Relaxed structures from a DFT study of Sn on Si's site next to interstitial Fe in Si (Fd-3m)

They can include metastable forms, forms that only their symmetry keeps from distorting, and reference structures, such as a clean host or a free molecule. Many lattices were held, and may come from another functional. Learned potentials proposed many of the starting structures, and made any amorphous part.

A supercell with the defect (1 Fe, 215 Si and 1 Sn atoms, charge +1, net moment 3 μB), relaxed in HSE06:
217
Lattice="16.3327 0 0 0 0 16.3327 0 -16.3327 0" pbc="T T T"
Sn 6.128 -15.652 0.634
Si 3.35 -12.878 0.631
Si 8.901 -2.095 0.63
Si 0.673 -15.653 0.682
Si 11.577 -15.651 0.682
Si 8.889 -12.889 0.679
Si 14.293 -12.928 0.679
Si 0.667 -10.194 0.677
Si 6.126 -10.201 0.682
Si 11.587 -10.191 0.681
Si 3.401 -7.487 0.68
Si 8.849 -7.484 0.68
Si 14.292 -7.486 0.679
Si 0.664 -4.781 0.682
Si 6.124 -4.771 0.682
Si 11.584 -4.778 0.677
Si 3.362 -2.082 0.68
Si 14.29 -2.044 0.68
Si 10.214 -14.285 2.036
Si 15.65 -14.29 2.043
Si 7.492 -11.563 2.036
Si 12.934 -11.566 2.04
Si 2.021 -11.548 2.041
Si 4.762 -8.844 2.043
Si 10.211 -8.843 2.04
Si 15.647 -8.841 2.042
Si 2.039 -6.129 2.04
Si 7.487 -6.127 2.043
Si 12.937 -6.131 2.042
Si 4.758 -3.409 2.037
Si 10.23 -3.425 2.041
Si 15.648 -3.406 2.04
Si 2.035 -0.687 2.037
Si 12.933 -0.682 2.043
Si 4.613 -14.141 2.131
Si 7.638 -0.833 2.13
Fe 6.121 -15.654 3.393
Si 8.903 -15.665 3.434
Si 14.291 -15.653 3.404
Si 3.347 -15.642 3.434
Si 0.677 -12.928 3.403
Si 6.113 -12.873 3.434
Si 11.576 -12.93 3.402
Si 3.401 -10.204 3.403
Si 8.848 -10.202 3.403
Si 14.292 -10.207 3.403
Si 0.679 -7.487 3.404
Si 6.125 -7.486 3.403
Si 11.571 -7.485 3.404
Si 3.402 -4.771 3.403
Si 8.848 -4.768 3.403
Si 14.291 -4.765 3.404
Si 6.135 -2.097 3.434
Si 0.674 -2.043 3.403
Si 11.573 -2.043 3.403
Si 2.015 -14.28 4.799
Si 7.508 -14.269 4.815
Si 12.934 -14.291 4.765
Si 10.22 -11.558 4.754
Si 15.651 -11.566 4.765
Si 4.753 -11.542 4.8
Si 2.039 -8.846 4.765
Si 7.487 -8.843 4.765
Si 12.932 -8.845 4.763
Si 4.763 -6.129 4.766
Si 10.211 -6.125 4.765
Si 15.65 -6.127 4.763
Si 2.03 -3.415 4.755
Si 7.497 -3.429 4.799
Si 12.931 -3.406 4.765
Si 4.74 -0.703 4.818
Si 10.235 -0.692 4.8
Si 15.648 -0.682 4.766
Si 0.662 -15.653 6.139
Si 11.589 -15.652 6.14
Si 3.394 -12.921 6.138
Si 8.878 -12.9 6.148
Si 14.292 -12.928 6.125
Si 0.679 -10.206 6.126
Si 6.126 -10.189 6.14
Si 11.574 -10.203 6.126
Si 3.4 -7.487 6.125
Si 8.85 -7.485 6.125
Si 14.291 -7.486 6.126
Si 0.675 -4.77 6.127
Si 6.124 -4.783 6.14
Si 11.571 -4.766 6.126
Si 8.857 -2.051 6.139
Si 14.29 -2.045 6.125
Si 6.125 -15.652 6.187
Si 3.371 -2.074 6.151
Si 4.748 -14.276 7.503
Si 10.218 -14.297 7.494
Si 15.645 -14.287 7.494
Si 2.034 -11.561 7.495
Si 7.48 -11.56 7.494
Si 12.933 -11.566 7.484
Si 4.76 -8.839 7.494
Si 10.211 -8.844 7.484
Si 15.651 -8.846 7.486
Si 2.039 -6.128 7.484
Si 7.49 -6.133 7.494
Si 12.931 -6.126 7.486
Si 4.77 -3.414 7.496
Si 10.216 -3.411 7.495
Si 15.649 -3.406 7.484
Si 2.031 -0.675 7.495
Si 7.502 -0.697 7.504
Si 12.939 -0.685 7.494
Si 14.292 -15.653 8.847
Si 11.574 -12.925 8.847
Si 8.852 -10.204 8.846
Si 14.292 -10.207 8.848
Si 0.679 -7.487 8.848
Si 6.125 -7.486 8.847
Si 11.57 -7.485 8.848
Si 3.397 -4.771 8.849
Si 14.291 -4.765 8.847
Si 0.675 -2.047 8.848
Si 3.398 -15.653 8.855
Si 8.852 -15.651 8.855
Si 0.677 -12.928 8.85
Si 6.125 -12.925 8.854
Si 3.401 -10.205 8.85
Si 8.849 -4.768 8.851
Si 6.124 -2.047 8.855
Si 11.573 -2.044 8.851
Si 2.037 -14.29 10.21
Si 7.488 -14.289 10.208
Si 12.937 -14.289 10.201
Si 4.762 -11.564 10.21
Si 10.212 -11.564 10.205
Si 15.652 -11.567 10.209
Si 2.039 -8.846 10.209
Si 7.489 -8.84 10.2
Si 12.931 -8.846 10.207
Si 4.762 -6.132 10.202
Si 10.21 -6.126 10.209
Si 15.651 -6.126 10.208
Si 2.037 -3.407 10.205
Si 7.488 -3.408 10.211
Si 12.931 -3.405 10.209
Si 4.761 -0.683 10.209
Si 10.213 -0.683 10.211
Si 15.645 -0.683 10.202
Si 0.664 -15.652 11.556
Si 6.125 -15.653 11.563
Si 11.586 -15.652 11.556
Si 3.402 -12.93 11.569
Si 8.853 -12.925 11.561
Si 14.29 -12.927 11.567
Si 0.68 -10.208 11.569
Si 6.125 -10.191 11.556
Si 11.571 -10.206 11.569
Si 3.4 -7.485 11.567
Si 8.85 -7.487 11.566
Si 14.291 -7.486 11.568
Si 0.679 -4.766 11.569
Si 6.125 -4.78 11.556
Si 11.57 -4.765 11.569
Si 3.397 -2.047 11.562
Si 8.848 -2.042 11.569
Si 14.292 -2.045 11.567
Si 4.766 -14.294 12.924
Si 10.235 -14.285 12.904
Si 15.646 -14.291 12.926
Si 2.041 -11.569 12.928
Si 12.933 -11.566 12.927
Si 7.493 -11.543 12.903
Si 4.764 -8.841 12.926
Si 10.211 -8.844 12.927
Si 15.653 -8.847 12.928
Si 2.039 -6.127 12.929
Si 7.486 -6.131 12.925
Si 12.93 -6.125 12.928
Si 4.758 -3.429 12.904
Si 10.208 -3.403 12.929
Si 15.65 -3.406 12.928
Si 2.016 -0.687 12.903
Si 7.484 -0.678 12.924
Si 12.936 -0.68 12.926
Si 8.881 -15.647 14.25
Si 6.129 -12.896 14.249
Si 3.369 -15.657 14.25
Si 14.291 -15.652 14.291
Si 0.673 -12.928 14.283
Si 11.576 -12.926 14.289
Si 3.4 -10.202 14.284
Si 8.851 -10.202 14.288
Si 14.292 -10.206 14.289
Si 0.678 -7.487 14.289
Si 6.125 -7.485 14.291
Si 11.571 -7.485 14.289
Si 3.399 -4.77 14.289
Si 8.849 -4.771 14.284
Si 14.29 -4.766 14.289
Si 6.12 -2.076 14.25
Si 0.675 -2.045 14.289
Si 11.575 -2.044 14.284
Si 7.604 -14.172 15.543
Si 4.647 -0.797 15.546
Si 2.026 -14.304 15.637
Si 4.777 -11.553 15.637
Si 15.651 -11.567 15.65
Si 10.238 -11.54 15.648
Si 12.938 -8.839 15.648
Si 10.21 -6.127 15.65
Si 15.645 -6.132 15.649
Si 2.013 -3.431 15.649
Si 7.473 -3.419 15.637
Si 12.932 -3.404 15.65
Si 10.224 -0.667 15.638
Si 12.933 -14.288 15.651
Si 2.04 -8.845 15.65
Si 7.489 -8.844 15.651
Si 4.761 -6.127 15.652
Si 15.649 -0.684 15.651
